Relaxed structures: Pd(111) on TiO2(110) (brookite structure)

The metal film is strained to fit the substrate, and the learned potential PET-MAD placed it. DFT then relaxed the substrate's upper half and the film's two nearest planes, with the rest of the film rigid.

The substrate's slab alone (64 O and 32 Ti atoms), relaxed in r2SCAN+rVV10:
96
Lattice="0 5.4434 0 -21.0056 0 0 0 0 27.6904" pbc="T T F"
O -16.553 1.974 5.5
O -6.05 1.974 5.5
O -11.488 3.722 5.784
O -0.985 3.722 5.784
O -19.255 4.314 5.97
O -8.752 4.314 5.97
O -19.132 1.864 6.11
O -8.629 1.864 6.11
O -13.744 5.202 6.058
O -3.241 5.202 6.058
Ti -15.301 0.796 6.253
Ti -4.798 0.796 6.253
Ti -17.625 3.183 6.277
Ti -7.122 3.183 6.277
O -10.935 0.993 6.458
O -0.433 0.993 6.458
O -14.132 2.246 6.528
O -3.63 2.246 6.528
O -16.578 4.71 6.454
O -6.075 4.71 6.454
Ti -20.674 2.935 6.616
Ti -10.172 2.935 6.616
Ti -12.193 5.083 6.922
Ti -1.69 5.083 6.922
Ti -19.662 0.308 7.065
Ti -9.16 0.308 7.065
O -20.776 4.433 7.96
O -10.273 4.433 7.96
O -15.548 0.899 8.089
O -5.045 0.899 8.089
O -17.809 3.223 8.161
O -7.306 3.223 8.161
Ti -13.979 2.324 8.275
Ti -3.477 2.324 8.275
O -18.336 0.509 8.415
O -7.833 0.509 8.415
O -12.443 3.429 8.383
O -1.94 3.429 8.383
O -20.382 2.006 8.496
O -9.879 2.006 8.496
O -12.774 0.665 8.569
O -2.271 0.665 8.569
Ti -16.654 4.905 8.569
Ti -6.151 4.905 8.569
O -15.263 3.627 8.73
O -4.761 3.627 8.73
Ti -18.636 2.206 9.537
Ti -8.133 2.206 9.537
Ti -10.89 3.237 9.452
Ti -0.387 3.237 9.452
O -14.261 1.819 10.261
O -3.758 1.819 10.261
Ti -12.87 0.541 10.422
Ti -2.367 0.541 10.422
O -16.748 4.783 10.422
O -6.245 4.783 10.422
O -19.646 3.439 10.493
O -9.143 3.439 10.493
O -17.082 2.021 10.607
O -6.58 2.021 10.607
O -11.188 4.938 10.575
O -0.686 4.938 10.575
Ti -15.543 3.123 10.715
Ti -5.041 3.123 10.715
O -11.716 2.224 10.83
O -1.213 2.224 10.83
O -13.976 4.547 10.902
O -3.473 4.547 10.902
O -19.251 1.013 11.029
O -8.748 1.013 11.029
Ti -20.365 5.139 11.924
Ti -9.863 5.139 11.924
Ti -17.33 0.365 12.069
Ti -6.827 0.365 12.069
Ti -19.35 2.514 12.373
Ti -8.847 2.514 12.373
O -12.945 0.736 12.536
O -2.442 0.736 12.536
O -15.39 3.2 12.464
O -4.887 3.2 12.464
O -18.588 4.453 12.53
O -8.085 4.453 12.53
Ti -11.898 2.263 12.715
Ti -1.395 2.263 12.715
Ti -14.222 4.649 12.739
Ti -3.719 4.649 12.739
O -15.779 0.244 12.934
O -5.277 0.244 12.934
O -20.894 3.583 12.879
O -10.391 3.583 12.879
O -20.771 1.133 13.019
O -10.268 1.133 13.019
O -18.035 1.724 13.206
O -7.532 1.724 13.206
O -12.97 3.471 13.494
O -2.467 3.471 13.494

The strained film alone (72 Pd atoms), relaxed in r2SCAN+rVV10:
72
Lattice="0 5.4434 0 -21.0056 0 0 0 0 27.6904" pbc="T T F"
Pd -13.448 0.049 15.601
Pd -8.78 0.352 15.601
Pd -4.112 0.654 15.601
Pd -20.45 0.957 15.601
Pd -15.782 1.259 15.601
Pd -11.114 1.561 15.601
Pd -6.446 1.864 15.601
Pd -1.778 2.166 15.601
Pd -18.116 2.469 15.601
Pd -13.448 2.771 15.601
Pd -8.78 3.073 15.601
Pd -4.112 3.376 15.601
Pd -20.45 3.678 15.601
Pd -15.782 3.981 15.601
Pd -11.114 4.283 15.601
Pd -6.446 4.585 15.601
Pd -1.778 4.888 15.601
Pd -18.116 5.19 15.601
Pd -11.89 0.256 17.904
Pd -7.222 0.558 17.904
Pd -2.554 0.86 17.904
Pd -18.892 1.163 17.904
Pd -14.224 1.465 17.904
Pd -9.556 1.768 17.904
Pd -4.888 2.07 17.904
Pd -0.22 2.372 17.904
Pd -16.558 2.675 17.904
Pd -11.89 2.977 17.904
Pd -7.222 3.28 17.904
Pd -2.554 3.582 17.904
Pd -18.892 3.884 17.904
Pd -14.224 4.187 17.904
Pd -9.556 4.489 17.904
Pd -4.888 4.792 17.904
Pd -0.22 5.094 17.904
Pd -16.558 5.397 17.904
Pd -15.003 0.141 20.179
Pd -10.335 0.443 20.179
Pd -5.667 0.746 20.179
Pd -0.999 1.048 20.179
Pd -17.337 1.35 20.179
Pd -12.669 1.653 20.179
Pd -8.001 1.955 20.179
Pd -3.333 2.258 20.179
Pd -19.671 2.56 20.179
Pd -15.003 2.862 20.179
Pd -10.335 3.165 20.179
Pd -5.667 3.467 20.179
Pd -0.999 3.77 20.179
Pd -17.337 4.072 20.179
Pd -12.669 4.374 20.179
Pd -8.001 4.677 20.179
Pd -3.333 4.979 20.179
Pd -19.671 5.282 20.179
Pd -13.447 0.241 22.426
Pd -8.779 0.544 22.426
Pd -4.111 0.846 22.426
Pd -20.449 1.149 22.426
Pd -15.781 1.451 22.426
Pd -11.113 1.754 22.426
Pd -6.445 2.056 22.426
Pd -1.777 2.358 22.426
Pd -18.115 2.661 22.426
Pd -13.447 2.963 22.426
Pd -8.779 3.266 22.426
Pd -4.111 3.568 22.426
Pd -20.449 3.87 22.426
Pd -15.781 4.173 22.426
Pd -11.113 4.475 22.426
Pd -6.445 4.778 22.426
Pd -1.777 5.08 22.426
Pd -18.115 5.382 22.426
